Relaxed structures: Fm-3m Cs2PbCl6(100) on C2/c GdNbO4(010)

1 cell of Cs2PbCl6(100) on 2 of GdNbO4(010), with [01-1] along [100]; the film is strained by +4.7% and −4.0% in the plane and +0.1% along its normal. The learned potential PET-MAD placed the film on the substrate, for up to three pairs of terminations. DFT then relaxed up to 6 Å on each side of the interface, with the rest of the substrate held and the rest of the film rigid, and the same atoms of each slab alone.

The interface (24 Cl, 8 Cs, 16 Gd, 16 Nb, 64 O and 4 Pb atoms), relaxed in r2SCAN+rVV10:
132
Lattice="-4.6972 5.3099 0 -5.4927 -5.3099 0 0 0 57.6" pbc="T T F"
O -5.345 -1.091 6.874
O -7.386 1.103 6.873
O -2.292 1.103 6.873
O -4.947 4.219 6.874
Gd -4.019 -2.654 7.861
Nb -6.369 0.002 7.919
Nb -1.274 0.002 7.919
Gd -3.622 2.656 7.861
O -5.538 -4.035 8.74
O -7.592 -1.275 8.735
O -2.497 -1.275 8.735
O -5.141 1.275 8.74
O -4.987 -1.322 9.551
O -7.746 1.322 9.55
O -2.651 1.322 9.55
O -4.59 3.988 9.551
Nb -8.917 0.002 10.322
Nb -3.822 0.002 10.322
Gd -6.566 -2.654 10.565
Gd -6.168 2.656 10.565
O -5.436 -4.464 11.44
O -7.699 -0.845 11.438
O -2.604 -0.845 11.438
O -5.038 0.846 11.44
O -5.214 -1.815 12.314
O -7.524 1.815 12.314
O -2.429 1.815 12.314
O -4.816 3.495 12.314
Gd -6.369 0 13.209
Gd -1.274 0 13.209
Nb -4.02 -2.655 13.456
Nb -3.622 2.655 13.456
O -5.171 -3.954 14.277
O -7.964 -1.356 14.277
O -2.869 -1.356 14.277
O -4.773 1.356 14.277
O -5.417 -1.356 14.982
O -7.321 1.356 14.982
O -2.226 1.356 14.982
O -5.019 3.954 14.982
Nb -6.568 -2.655 15.803
Nb -6.17 2.655 15.803
Gd -8.916 0 16.049
Gd -3.821 0 16.049
O -5.374 -3.495 16.944
O -7.761 -1.815 16.944
O -2.666 -1.815 16.944
O -4.976 1.815 16.944
O -5.175 -0.84 17.822
O -7.562 0.84 17.822
O -2.467 0.84 17.822
O -4.777 4.47 17.822
Gd -4.02 -2.655 18.717
Gd -3.622 2.655 18.717
Nb -6.369 0 18.963
Nb -1.274 0 18.963
O -5.616 -4.011 19.784
O -7.519 -1.299 19.784
O -2.424 -1.299 19.784
O -5.218 1.299 19.784
O -4.972 -1.299 20.489
O -7.765 1.299 20.489
O -2.67 1.299 20.489
O -4.574 4.011 20.489
Nb -8.916 0 21.31
Nb -3.821 0 21.31
Gd -6.568 -2.655 21.556
Gd -6.17 2.655 21.556
O -5.413 -4.47 22.451
O -7.723 -0.84 22.451
O -2.628 -0.84 22.451
O -5.015 0.84 22.451
O -5.22 -1.806 23.346
O -7.529 1.808 23.327
O -2.428 1.803 23.345
O -4.819 3.5 23.351
Gd -6.36 -0.006 24.228
Gd -1.283 0.002 24.235
Nb -4.022 -2.661 24.472
Nb -3.618 2.652 24.482
O -5.215 -3.95 25.253
O -7.929 -1.36 25.258
O -2.846 -1.361 25.265
O -4.796 1.351 25.269
O -7.421 1.35 25.975
O -4.936 3.942 26.049
O -5.336 -1.371 26.106
O -2.31 1.372 26.081
Nb -6.191 2.63 26.769
Nb -6.572 -2.653 26.899
Gd -8.909 0.011 26.961
Gd -3.8 0.008 27.095
O -5.545 -3.739 27.947
O -2.488 -1.68 27.914
O -5.258 1.563 27.91
O -7.614 -1.581 27.955
Cl -2.876 0.782 29.866
Cs -5.189 3.462 30.268
Cl -3.098 -1.813 32.489
Pb -2.956 0.71 32.536
Cl -5.471 0.828 32.48
Cl -5.928 -4.675 32.595
Cl -8.271 -2.072 32.607
Cs -5.688 -1.942 35.034
Cl -3.001 0.668 35.083
Cl -8.044 0.708 35.16
Cs -5.313 3.355 35.212
Cl -5.882 -4.518 37.709
Cl -3.186 -2.057 37.711
Cl -8.22 -1.847 37.708
Cl -5.526 0.61 37.708
Pb -8.052 0.703 37.708
Cs -5.705 -1.952 40.344
Cl -8.051 0.703 40.255
Cs -5.308 3.36 40.264
Cl -2.956 0.705 40.356
Cl -5.924 -4.7 42.902
Cl -8.281 -2.057 42.905
Cl -3.125 -1.847 42.902
Pb -2.957 0.703 42.902
Cl -5.484 0.792 42.902
Cs -5.704 -1.954 45.416
Cl -2.959 0.7 45.447
Cl -8.047 0.704 45.586
Cs -5.306 3.357 45.607
Cl -5.876 -4.495 48.124
Cl -3.21 -2.081 48.127
Cl -8.194 -1.835 48.116
Cl -5.529 0.576 48.128
Pb -8.05 0.698 48.125
Cs -5.707 -1.961 50.469
Cl -8.057 0.69 50.706

The strained slab of Fm-3m Cs2PbCl6(100) alone (24 Cl, 8 Cs and 4 Pb atoms), relaxed in r2SCAN+rVV10:
36
Lattice="-4.6972 5.3099 0 -5.4927 -5.3099 0 0 0 34.56" pbc="T T F"
Cl -2.96 0.703 6.879
Cs -5.309 3.36 7.135
Cl -5.925 -4.722 9.48
Cl -8.313 -2.067 9.483
Cl -3.1 -1.834 9.486
Pb -2.961 0.704 9.463
Cl -5.489 0.822 9.48
Cs -5.708 -1.948 11.976
Cl -2.961 0.707 12.012
Cl -8.052 0.71 12.135
Cs -5.308 3.363 12.178
Cl -5.881 -4.511 14.682
Cl -3.185 -2.05 14.684
Cl -8.219 -1.84 14.682
Cl -5.525 0.617 14.682
Pb -8.051 0.71 14.682
Cl -8.05 0.71 17.229
Cs -5.307 3.367 17.237
Cs -5.704 -1.945 17.318
Cl -2.955 0.712 17.329
Cl -5.923 -4.693 19.876
Cl -8.28 -2.05 19.878
Cl -3.124 -1.84 19.875
Pb -2.956 0.71 19.876
Cl -5.483 0.799 19.876
Cs -5.702 -1.947 22.39
Cl -2.958 0.707 22.42
Cl -8.046 0.711 22.559
Cs -5.305 3.364 22.58
Cl -5.875 -4.488 25.098
Cl -3.209 -2.074 25.101
Cl -8.193 -1.828 25.09
Cl -5.528 0.583 25.101
Pb -8.049 0.705 25.098
Cs -5.706 -1.954 27.442
Cl -8.056 0.697 27.679
